Relaxed surfaces of MoSc8B12O3 (P-3m1)

Miller indices refer to the conventional cell with roughly a = 3.1 Å, c = 28.6 Å. A slab's termination, or an adsorbate's site, needn't be the most stable one. Unless it was free, the lattice is the bulk crystal's, which may come from another functional.

A (0001) slab (12 B, 1 Mo, 3 O and 8 Sc atoms), relaxed in r2SCAN with the first 16 atoms held:
24
Lattice="3.113 0 0 -1.5565 2.6959 0 0 0 42.2883" pbc="T T F"
B 0 1.797 12.329
B 1.556 0.899 12.372
Sc 0 0 14.009
O 0 1.797 15.417
Sc 1.556 0.899 16.795
B 0 0 18.474
B 0 1.797 18.532
Sc 1.556 0.899 20.284
B 0 0 22.027
B 0 1.797 22.081
Sc 1.556 0.899 23.781
O 0 0 25.128
Sc 0 1.797 26.475
B 0 0 28.228
B 1.556 0.899 28.174
Sc 0 1.797 29.971
Sc 0 0 7.482
B 1.556 0.899 9.112
B 0 1.797 9.12
Mo 0 0 10.744
B 0 0 31.702
B 1.556 0.899 31.673
Sc 0 1.797 33.685
O 1.556 0.899 34.499
